Relaxed structures from a DFT study of an O vacancy near the interface of amorphous HfO2 on amorphous InGaZnO4

They can include metastable forms and reference structures, such as a clean host or a free molecule. Learned potentials proposed many of the starting structures, and made any amorphous part.

A reaction's end (Ga20H2Hf40In20O159Zn20), relaxed in r2SCAN:
261
Lattice="11 0 0 0 11 0 0 0 26.3517" pbc="T T T"
O 7.864 1.053 0.06
O 6.044 8.402 0.107
In 1.719 9.323 0.228
O 4.364 5.711 0.439
O 5.179 0.091 0.466
Ga 0.864 4.343 0.725
O 3.431 8.276 0.673
In 9.531 2.162 0.896
O 10.376 5.604 0.891
Zn 5.245 2.026 0.998
O 0.21 7.972 1.124
O 7.622 9.781 1.536
Zn 6.982 7.511 1.592
O 7.181 5.436 1.681
In 4.848 9.573 1.823
In 1.895 1.051 1.915
In 9.7 9.58 1.862
O 0.76 10.299 1.855
O 0.754 2.846 1.988
O 1.839 5.369 1.999
Zn 7.275 0.604 2.074
O 3.67 2.166 2.201
Ga 8.992 5.516 2.241
In 3.634 6.609 2.204
O 8.79 7.464 2.302
O 6.626 2.431 2.369
Ga 0.652 6.782 2.477
O 9.273 0.845 2.629
O 9.225 3.667 2.649
O 5.356 7.751 2.784
O 3.222 10.456 2.842
Zn 2.971 3.789 2.906
Zn 6.186 4.223 2.881
O 1.994 7.829 3.142
O 5.858 10.867 3.401
O 4.521 4.907 3.48
O 10.461 5.938 3.644
Ga 1.642 9.622 3.581
Zn 4.253 0.959 3.721
In 0.116 3.86 3.793
Zn 8.151 2.46 3.863
O 10.337 9.301 3.928
O 1.252 0.623 4.092
O 7.662 5.982 4.502
In 9.123 7.612 4.514
In 10.216 0.389 4.587
O 2.013 3.991 4.59
In 5.785 7.168 4.744
Ga 6.853 10.378 4.84
O 3.675 6.822 4.996
O 7.287 8.644 4.984
O 6.79 3.246 5.074
O 8.191 0.675 5.207
O 10.209 2.624 5.172
O 3.77 1.756 5.405
O 2.088 9.44 5.452
In 3.646 4.803 5.585
Ga 7.281 4.814 5.875
In 2.05 0.637 6.085
Zn 5.459 2.147 6.112
Ga 3.025 8.026 6.173
O 6.017 0.097 6.334
O 5.653 5.594 6.329
O 9.953 7.529 6.452
O 10.995 10.777 6.491
O 4.78 8.501 6.736
Zn 0.406 8.831 6.73
Ga 10.649 3.056 6.918
Ga 7.795 0.969 7.075
O 0.151 4.773 7.279
O 8.389 4.88 7.34
O 1.841 7.459 7.445
Ga 9.822 6.069 7.522
Ga 4.939 10.165 7.504
O 1.031 1.943 7.608
O 3.277 4.479 7.621
O 9.224 2.158 7.745
Zn 5.633 6.998 7.705
O 3.215 10.801 7.713
O 6.503 2.199 7.764
O 8.537 10.588 8.038
Zn 1.743 5.63 8.128
In 10.446 0.425 8.459
O 7.288 7.28 8.632
O 0.684 9.594 8.809
In 7.787 3.482 8.916
Zn 2.165 2.363 9.058
O 5.832 10.425 9.067
O 4.579 6.483 9.237
O 10.492 6.574 9.233
Ga 2.45 10.058 9.237
Ga 4.271 4.554 9.261
In 7.652 9.2 9.255
Zn 5.651 1.417 9.528
O 4.014 2.678 9.569
O 6.13 4.487 9.94
Ga 0.065 8.244 9.921
O 3.701 8.943 9.97
O 2.512 5.439 10.143
O 9.341 4.014 10.166
O 2.15 0.503 10.301
O 7.354 2.019 10.436
O 9.421 8.834 10.433
O 10.177 0.992 10.461
In 6.422 6.564 10.491
Ga 3.263 7.173 10.524
Ga 9.747 5.705 10.72
O 1.448 2.928 10.84
O 1.492 7.906 11.051
O 6.531 8.713 11.052
Ga 4.994 9.833 11.072
O 5.077 0.666 11.303
In 8.279 0.402 11.548
In 10.441 2.896 11.519
O 8.262 6.354 11.541
Zn 0.711 0.276 11.579
In 3.394 1.821 11.566
Ga 1.876 4.54 11.721
Zn 6.772 3.11 11.923
O 0.051 5.102 11.866
O 4.648 6.718 11.893
O 3.613 3.877 12.147
In 8.697 8.419 12.394
O 0.17 9.781 12.594
O 4.276 9.396 12.754
Ga 4.591 5.18 12.878
Ga 1.049 8.176 12.935
O 10.734 1.535 13.063
O 7.471 1.692 13.094
O 6.284 4.457 13.197
O 2.539 0.949 13.262
O 10.399 7.318 13.275
O 2.031 6.546 13.374
Zn 5.504 8.098 13.428
O 1.285 3.855 13.566
H 6.877 10.189 13.552
H 6.147 10.369 13.586
Zn 7.871 5.787 13.691
O 7.303 7.639 13.714
Zn 10.2 10.727 13.913
O 9.366 4.545 14.029
Hf 0.151 5.564 14.091
Zn 3.229 10.249 14.094
Hf 1.316 2.067 14.425
O 4.272 5.486 14.694
O 1.817 8.755 14.661
Hf 7.131 1.116 14.924
O 5.407 2.303 15.238
Hf 2.941 7.066 15.231
O 8.783 10.944 15.215
O 4.696 8.139 15.275
O 0.504 0.246 15.433
Hf 5.658 4.282 15.479
O 7.31 5.29 15.718
O 1.636 5.591 15.833
O 8.234 2.432 15.898
O 2.7 2.487 15.892
O 10.949 2.748 15.883
O 10.203 6.034 15.907
O 5.85 10.83 15.894
O 3.162 10.672 15.997
Hf 9.15 4.309 16.173
Hf 9.864 1.134 16.525
Hf 4.316 1.198 16.629
Hf 1.265 9.732 16.684
Hf 5.75 8.972 16.793
O 7.455 8.035 16.94
O 2.349 7.851 17.099
O 10.754 8.261 17.136
O 5.34 4.361 17.393
Hf 0.57 6.416 17.427
Hf 1.684 3.345 17.49
O 10.834 4.329 17.631
O 10.414 10.618 17.763
O 5.019 7.401 17.94
O 8.273 4.638 17.984
O 5.771 1.497 18.056
Hf 8.996 8.753 18.141
Hf 6.73 6.102 18.169
O 9.293 1.963 18.294
O 3.398 2.296 18.302
O 2.181 10.303 18.333
O 5.007 9.941 18.519
O 7.905 10.412 18.526
O 2.069 5.136 18.559
O 0.955 2.01 18.712
Hf 3.481 8.503 19.024
Hf 5.171 3.231 19.172
O 8.094 7.198 19.219
Hf 9.783 3.763 19.29
O 10.554 6.136 19.308
Hf 9.64 0.412 19.632
Hf 6.26 0.262 19.735
Hf 2.488 0.847 19.723
O 5.818 5.308 19.738
O 1.616 7.781 19.685
O 9.95 9.014 19.951
O 6.794 2.506 20.173
O 4.506 1.273 20.39
Hf 1.346 5.766 20.368
O 8.604 4.766 20.548
O 0.485 0.184 20.623
O 2.935 9.93 20.617
O 0.366 4.05 20.736
O 4.219 7.61 20.665
O 9.644 2.197 20.759
O 4.122 3.837 20.802
O 8.067 0.165 20.901
Hf 9.23 6.664 20.921
Hf 0.751 9.132 21.052
O 2.224 2.018 21.41
O 5.948 9.922 21.441
Hf 4.65 5.728 21.597
Hf 7.501 3.536 21.743
O 0.125 7.036 21.748
Hf 0.327 2.253 21.88
O 7.891 7.828 21.86
O 2.516 5.933 21.982
Hf 4.091 2.337 22.327
O 6.491 5.204 22.299
Hf 4.149 9.224 22.257
Hf 7.868 9.781 22.383
O 2.051 8.686 22.608
O 10.053 9.558 22.562
O 3.992 0.223 22.843
O 6.13 2.419 22.886
O 8.938 5.644 22.871
O 5.066 7.39 23.09
O 4.128 4.295 23.217
O 8.692 2.897 23.258
O 0.579 0.822 23.453
O 0.381 3.406 23.529
Hf 1.508 6.957 23.451
Hf 7.232 6.727 23.566
O 8.493 0.12 24.005
O 7.235 8.767 24.113
O 3.243 2.123 24.303
Hf 9.672 4.422 24.353
Hf 10.375 10.419 24.371
O 3.939 9.267 24.513
O 6.101 0.305 24.563
Hf 7.292 1.992 24.579
O 0.072 6.024 24.605
O 2.931 6.344 24.705
Hf 4.106 0.244 24.869
O 5.873 5.843 24.887
O 0.589 8.631 24.887
Hf 1.181 2.063 25.005
Hf 3.987 4.347 25.183
O 8.467 6.354 25.272
Hf 4.561 7.42 25.319
O 8.222 3.603 25.615
O 5.556 3.065 25.73
Hf 7.252 10.024 25.79
O 10.777 0.801 25.922
O 10.728 3.343 25.932
Hf 10.138 7.277 25.878
O 9.283 9.255 25.907
O 2.243 3.692 26.01
O 2.368 0.393 26.116
Zn 6.847 4.84 26.236

A reaction's end (Ga20H2Hf40In20O159Zn20), relaxed in r2SCAN:
261
Lattice="11 0 0 0 11 0 0 0 26.3517" pbc="T T T"
O 7.912 1.054 0.041
O 6.072 8.402 0.079
In 1.73 9.334 0.225
O 4.37 5.725 0.441
O 5.201 0.092 0.469
Ga 0.859 4.344 0.719
O 3.442 8.284 0.675
In 9.572 2.135 0.919
O 10.375 5.603 0.87
Zn 5.246 2.03 1.009
O 0.213 7.975 1.115
O 7.634 9.779 1.519
Zn 6.989 7.501 1.575
O 7.186 5.424 1.683
In 4.851 9.574 1.822
O 0.758 10.299 1.847
In 1.896 1.043 1.928
In 9.704 9.574 1.859
O 0.746 2.835 1.98
O 1.841 5.369 1.983
Zn 7.282 0.599 2.055
O 3.671 2.152 2.206
Ga 8.999 5.506 2.223
In 3.64 6.608 2.221
O 8.793 7.456 2.294
O 6.65 2.42 2.356
Ga 0.653 6.776 2.465
O 9.282 0.82 2.635
O 9.23 3.654 2.645
O 5.374 7.749 2.772
O 3.213 10.443 2.844
Zn 2.957 3.784 2.873
Zn 6.212 4.205 2.906
O 1.988 7.826 3.129
O 5.853 10.864 3.379
O 4.522 4.874 3.452
O 10.463 5.927 3.628
Ga 1.622 9.613 3.581
Zn 4.239 0.936 3.731
In 0.105 3.843 3.8
Zn 8.155 2.443 3.871
O 10.351 9.28 3.922
O 1.236 0.61 4.103
O 7.679 5.967 4.529
In 9.132 7.594 4.505
In 10.202 0.361 4.603
O 2.003 3.989 4.561
In 5.803 7.174 4.742
Ga 6.847 10.373 4.815
O 3.684 6.805 4.926
O 6.763 3.256 5.043
O 7.304 8.646 4.961
O 8.172 0.678 5.199
O 10.173 2.608 5.172
O 3.738 1.733 5.403
O 2.071 9.416 5.443
In 3.665 4.785 5.531
Ga 7.272 4.794 5.896
In 2.029 0.605 6.108
Zn 5.428 2.149 6.092
Ga 3.011 7.986 6.119
O 5.974 0.086 6.289
O 5.651 5.599 6.306
O 9.933 7.492 6.455
O 10.97 10.74 6.501
O 4.772 8.459 6.684
Zn 0.402 8.791 6.737
Ga 10.616 2.995 6.925
Ga 7.733 0.932 7.07
O 0.107 4.719 7.286
O 8.349 4.842 7.395
O 1.83 7.387 7.377
O 3.299 4.436 7.542
Ga 9.793 6.028 7.511
Ga 4.913 10.124 7.459
O 0.985 1.897 7.611
O 6.474 2.199 7.731
Zn 5.599 6.968 7.701
O 3.185 10.725 7.71
O 9.19 2.117 7.78
O 8.492 10.505 7.944
Zn 1.746 5.553 8.039
In 10.371 0.335 8.483
O 7.206 7.267 8.698
O 0.652 9.508 8.787
In 7.798 3.396 8.956
O 5.823 10.401 8.996
Zn 2.032 2.308 9.129
Ga 4.213 4.521 9.229
O 4.512 6.434 9.187
O 10.365 6.516 9.245
In 7.614 9.195 9.245
Ga 2.415 10.019 9.262
Zn 5.473 1.348 9.456
O 3.926 2.678 9.564
Ga 10.998 8.193 9.919
O 6.11 4.484 9.98
O 2.418 5.348 10.034
O 3.669 8.918 10.028
O 2.05 0.5 10.227
O 7.1 1.956 10.39
O 9.849 0.749 10.464
In 6.336 6.6 10.543
Ga 3.184 7.107 10.455
O 9.37 8.806 10.456
O 9.079 3.908 10.557
Ga 9.663 5.636 10.723
O 1.297 2.773 10.919
O 1.442 7.808 10.993
O 6.573 8.83 11.112
O 4.892 0.603 11.23
Ga 4.924 9.777 11.195
Zn 0.52 0.594 11.462
In 8.084 0.585 11.608
In 3.297 1.843 11.571
Ga 1.704 4.428 11.583
O 8.205 6.353 11.592
Zn 6.712 3.389 11.707
O 4.55 6.73 11.784
O 0.026 5.231 11.897
O 3.454 3.945 12.16
In 8.724 8.327 12.428
In 9.868 3.239 12.458
O 0.642 10.001 12.594
H 9.049 10.164 12.672
Ga 4.417 5.285 12.881
Ga 1.174 8.291 12.883
O 4.288 9.379 12.901
H 6.862 10.973 12.946
O 7.939 2.248 12.973
O 10.793 1.543 13.134
O 6.152 4.563 13.144
O 10.499 7.5 13.33
O 2.705 1.113 13.416
O 2.103 6.706 13.436
O 1.143 3.906 13.628
Zn 7.756 5.803 13.702
O 7.348 7.693 13.803
Zn 5.672 8.442 13.753
Zn 10.36 10.672 13.859
O 9.407 4.64 13.978
Hf 0.285 5.743 14.132
Zn 3.213 10.358 14.147
Hf 1.361 2.116 14.489
Hf 7.165 1.172 14.669
O 4.29 5.615 14.715
O 1.874 8.855 14.783
O 8.785 0.015 15.065
O 5.453 2.35 15.119
Hf 3.052 7.235 15.31
Hf 5.644 4.326 15.432
O 0.514 0.292 15.487
O 4.794 8.29 15.501
O 7.351 5.232 15.639
O 8.226 2.44 15.807
O 1.687 5.742 15.821
O 5.954 10.915 15.79
O 2.742 2.623 15.935
O 10.902 2.769 15.896
O 10.232 6.028 15.905
O 3.164 10.806 16.078
Hf 9.192 4.301 16.174
Hf 9.795 1.143 16.457
Hf 4.41 1.263 16.592
Hf 1.282 9.764 16.697
O 7.537 7.861 16.92
Hf 5.986 9.151 16.997
O 10.799 8.267 17.127
O 2.422 7.889 17.19
O 5.376 4.408 17.368
Hf 0.615 6.436 17.438
Hf 1.723 3.337 17.569
O 10.885 4.346 17.656
O 10.245 10.601 17.716
O 5.838 1.573 18.039
O 8.314 4.648 17.953
O 5.168 7.558 18.074
Hf 9.006 8.709 18.121
Hf 6.771 6.148 18.159
O 9.282 1.954 18.273
O 3.436 2.303 18.329
O 7.526 10.126 18.278
O 2.077 10.295 18.409
O 4.87 10.118 18.509
O 2.114 5.149 18.574
O 0.954 1.97 18.745
Hf 3.511 8.554 19.037
Hf 5.219 3.287 19.176
Hf 9.796 3.735 19.276
O 10.586 6.187 19.315
O 8.137 7.197 19.265
Hf 9.841 0.426 19.621
Hf 6.282 0.31 19.693
Hf 2.566 0.844 19.739
O 5.836 5.337 19.734
O 1.66 7.79 19.722
O 10.006 9.14 19.892
O 6.832 2.546 20.193
O 4.564 1.305 20.408
Hf 1.371 5.787 20.377
O 8.627 4.749 20.521
O 2.989 9.953 20.64
O 8.148 0.084 20.68
O 0.579 0.212 20.685
O 9.72 2.18 20.75
O 0.38 4.072 20.725
O 4.248 7.646 20.696
O 4.154 3.866 20.804
Hf 9.257 6.624 20.94
Hf 0.795 9.142 21.058
O 2.277 2.052 21.403
O 6.002 9.974 21.437
Hf 4.666 5.76 21.59
Hf 7.518 3.59 21.772
O 0.14 7.059 21.757
Hf 0.383 2.283 21.889
O 7.952 7.839 21.862
O 2.534 5.947 21.989
Hf 4.129 2.364 22.335
O 6.503 5.25 22.295
Hf 4.194 9.247 22.273
Hf 7.918 9.8 22.317
O 10.101 9.585 22.531
O 2.091 8.701 22.614
O 4.03 0.248 22.851
O 6.167 2.45 22.9
O 8.932 5.613 22.857
O 5.099 7.419 23.11
O 8.743 2.896 23.236
O 4.152 4.314 23.221
O 0.614 0.842 23.456
O 0.42 3.429 23.539
Hf 1.528 6.977 23.457
Hf 7.241 6.762 23.577
O 8.523 0.157 23.937
O 7.274 8.815 24.067
O 3.269 2.145 24.311
Hf 9.692 4.425 24.353
Hf 10.392 10.438 24.353
O 3.963 9.287 24.523
O 6.128 0.329 24.573
Hf 7.345 1.991 24.566
O 0.081 6.037 24.591
O 2.941 6.352 24.706
Hf 4.132 0.263 24.879
O 5.889 5.857 24.893
O 0.608 8.644 24.876
Hf 1.206 2.066 25.015
Hf 3.992 4.354 25.185
O 8.48 6.397 25.251
Hf 4.569 7.425 25.329
O 8.216 3.632 25.575
O 5.557 3.086 25.756
Hf 7.267 10.027 25.773
O 10.805 0.792 25.917
O 10.726 3.33 25.93
Hf 10.152 7.295 25.861
O 9.298 9.275 25.879
O 2.246 3.702 26.015
O 2.39 0.404 26.121
Zn 6.816 4.811 26.248

A reaction's end (Ga20Hf40In20O159Zn20), relaxed in r2SCAN:
259
Lattice="11 0 0 0 11 0 0 0 26.3517" pbc="T T T"
O 7.899 1.067 0.059
O 6.058 8.4 0.107
In 1.727 9.32 0.238
O 4.367 5.713 0.439
O 5.198 0.085 0.469
Ga 0.85 4.335 0.72
O 3.441 8.272 0.673
In 9.578 2.124 0.927
O 10.364 5.59 0.87
Zn 5.245 2.024 1.01
O 0.21 7.958 1.126
O 7.631 9.783 1.53
Zn 6.976 7.488 1.593
O 7.178 5.415 1.693
In 4.853 9.564 1.826
In 1.892 1.034 1.922
In 9.697 9.555 1.872
O 0.752 10.288 1.855
O 0.73 2.821 1.975
O 1.834 5.354 1.991
Zn 7.28 0.599 2.076
O 3.661 2.149 2.203
Ga 8.994 5.499 2.226
In 3.639 6.596 2.217
O 8.781 7.447 2.305
O 6.628 2.413 2.377
Ga 0.654 6.768 2.48
O 9.278 0.818 2.647
O 9.222 3.648 2.651
O 5.362 7.739 2.79
O 3.212 10.438 2.841
Zn 2.962 3.776 2.892
Zn 6.207 4.201 2.93
O 1.994 7.818 3.131
O 5.848 10.852 3.394
O 4.516 4.876 3.468
O 10.458 5.919 3.634
Ga 1.629 9.607 3.587
Zn 4.24 0.936 3.727
In 0.102 3.836 3.797
Zn 8.152 2.441 3.881
O 10.337 9.269 3.932
O 1.235 0.598 4.104
O 7.663 5.961 4.546
In 9.118 7.584 4.522
In 10.198 0.354 4.605
O 1.998 3.977 4.574
In 5.785 7.161 4.762
Ga 6.836 10.362 4.837
O 3.668 6.794 4.959
O 7.288 8.634 4.978
O 6.764 3.25 5.055
O 8.165 0.668 5.208
O 10.188 2.601 5.178
O 3.742 1.73 5.403
O 2.06 9.405 5.451
In 3.647 4.776 5.563
Ga 7.263 4.788 5.917
In 2.026 0.604 6.104
Zn 5.426 2.14 6.107
Ga 2.998 7.981 6.146
O 5.973 0.07 6.321
O 5.634 5.579 6.327
O 9.926 7.485 6.469
O 10.96 10.737 6.505
O 4.76 8.45 6.715
Zn 0.388 8.787 6.749
Ga 10.64 3.001 6.928
Ga 7.745 0.943 7.074
O 0.104 4.724 7.323
O 8.346 4.84 7.41
O 1.821 7.388 7.41
Ga 9.784 6.033 7.545
Ga 4.895 10.12 7.48
O 1.011 1.897 7.61
O 3.282 4.436 7.582
O 6.479 2.2 7.736
Zn 5.569 6.949 7.727
O 3.166 10.717 7.705
O 9.198 2.128 7.76
O 8.468 10.531 7.998
Zn 1.738 5.559 8.092
In 10.377 0.347 8.478
O 7.214 7.238 8.67
O 0.639 9.508 8.792
In 7.82 3.39 8.96
Zn 2.061 2.25 9.145
O 5.768 10.385 9.051
O 4.519 6.399 9.243
In 7.587 9.166 9.248
Ga 2.4 9.979 9.247
Ga 4.213 4.489 9.261
O 10.365 6.523 9.28
Zn 5.55 1.356 9.49
O 3.959 2.632 9.561
Ga 10.99 8.207 9.949
O 6.103 4.437 10.012
O 3.663 8.873 9.979
O 2.417 5.345 10.102
O 2.155 0.438 10.283
O 10 0.915 10.423
O 7.214 1.917 10.377
O 9.359 8.842 10.444
In 6.351 6.55 10.534
Ga 3.184 7.098 10.518
O 9.017 3.964 10.602
Ga 9.65 5.684 10.78
O 1.36 2.722 10.938
O 1.437 7.855 11.036
O 6.482 8.704 11.066
Ga 4.928 9.796 11.09
O 5.047 0.622 11.33
In 8.229 0.407 11.5
Zn 0.595 0.631 11.482
In 3.377 1.795 11.577
Ga 1.717 4.376 11.631
O 8.203 6.427 11.624
Zn 6.715 3.28 11.713
O 0.016 5.181 11.906
O 4.562 6.712 11.865
O 3.511 3.882 12.145
In 9.801 3.186 12.41
In 8.632 8.52 12.426
O 0.334 9.961 12.526
O 4.232 9.385 12.786
Ga 4.481 5.198 12.871
Ga 1.07 8.319 12.91
O 7.856 2.036 12.985
O 10.792 1.582 13.167
O 6.215 4.51 13.151
O 10.406 7.477 13.295
O 2.671 1.043 13.382
O 2.022 6.71 13.436
Zn 5.549 8.251 13.488
O 1.223 3.936 13.608
Zn 7.798 5.859 13.67
O 7.3 7.736 13.799
Zn 10.346 10.735 13.913
O 9.389 4.58 13.968
Hf 0.235 5.73 14.091
Zn 3.277 10.32 14.142
Hf 1.405 2.142 14.46
O 4.265 5.568 14.693
O 1.834 8.875 14.728
Hf 7.26 1.219 14.764
O 8.867 0.021 15.135
O 5.522 2.367 15.146
Hf 2.978 7.179 15.253
O 4.727 8.237 15.329
Hf 5.67 4.35 15.433
O 0.599 0.32 15.481
O 7.361 5.295 15.636
O 6.006 10.899 15.748
O 1.657 5.695 15.826
O 8.292 2.462 15.853
O 2.8 2.616 15.899
O 10.998 2.795 15.912
O 10.212 6.066 15.875
O 3.278 10.748 16.062
Hf 9.193 4.349 16.191
Hf 9.918 1.166 16.513
Hf 4.427 1.289 16.578
Hf 1.299 9.775 16.706
Hf 5.827 9.084 16.788
O 7.497 8.074 16.937
O 2.39 7.899 17.137
O 10.788 8.294 17.132
O 5.399 4.389 17.367
Hf 0.601 6.459 17.434
Hf 1.736 3.389 17.511
O 10.874 4.384 17.636
O 10.44 10.646 17.752
O 5.079 7.47 17.936
O 5.827 1.533 18.038
O 8.303 4.686 17.951
Hf 9.027 8.78 18.144
Hf 6.732 6.167 18.179
O 9.331 2.001 18.275
O 3.452 2.329 18.294
O 2.209 10.322 18.362
O 5.06 9.992 18.513
O 7.928 10.438 18.512
O 2.103 5.183 18.561
O 1.004 2.045 18.714
Hf 3.521 8.548 19.023
Hf 5.215 3.268 19.166
O 8.115 7.236 19.229
Hf 9.817 3.79 19.288
O 10.575 6.181 19.309
Hf 9.675 0.439 19.626
Hf 6.298 0.296 19.743
Hf 2.54 0.88 19.716
O 5.826 5.351 19.727
O 1.647 7.815 19.694
O 9.982 9.069 19.945
O 6.832 2.542 20.174
O 4.549 1.301 20.387
Hf 1.367 5.807 20.375
O 8.611 4.786 20.514
O 0.515 0.217 20.621
O 2.981 9.964 20.624
O 9.682 2.224 20.743
O 0.39 4.082 20.729
O 4.246 7.636 20.663
O 4.16 3.857 20.798
O 8.104 0.186 20.896
Hf 9.248 6.67 20.924
Hf 0.779 9.167 21.053
O 2.259 2.041 21.41
O 5.982 9.946 21.437
Hf 4.665 5.752 21.599
O 0.141 7.056 21.75
Hf 7.542 3.565 21.757
Hf 0.359 2.271 21.879
O 7.925 7.838 21.87
O 2.536 5.957 21.984
Hf 4.124 2.359 22.332
O 6.504 5.221 22.291
Hf 4.177 9.246 22.26
Hf 7.896 9.794 22.381
O 2.075 8.71 22.606
O 10.081 9.571 22.559
O 4.027 0.245 22.847
O 8.938 5.615 22.849
O 6.166 2.445 22.888
O 5.084 7.4 23.089
O 8.743 2.878 23.244
O 4.141 4.308 23.217
O 0.595 0.832 23.448
O 0.413 3.417 23.529
Hf 1.522 6.982 23.456
Hf 7.24 6.737 23.57
O 8.514 0.127 24.002
O 7.242 8.785 24.105
O 3.261 2.137 24.308
Hf 9.684 4.426 24.351
Hf 10.395 10.423 24.373
O 3.965 9.279 24.511
O 6.122 0.324 24.572
Hf 7.333 1.994 24.573
O 0.083 6.031 24.592
O 2.939 6.355 24.704
Hf 4.127 0.255 24.877
O 5.883 5.854 24.891
O 0.609 8.634 24.886
Hf 1.197 2.064 25.002
Hf 3.982 4.351 25.185
O 8.483 6.38 25.246
Hf 4.572 7.426 25.322
O 8.198 3.642 25.564
O 5.547 3.078 25.752
Hf 7.264 10.03 25.792
O 10.808 0.788 25.923
O 10.716 3.325 25.924
Hf 10.149 7.281 25.868
O 9.296 9.258 25.9
O 2.236 3.698 26.009
O 2.387 0.389 26.119
Zn 6.802 4.81 26.257
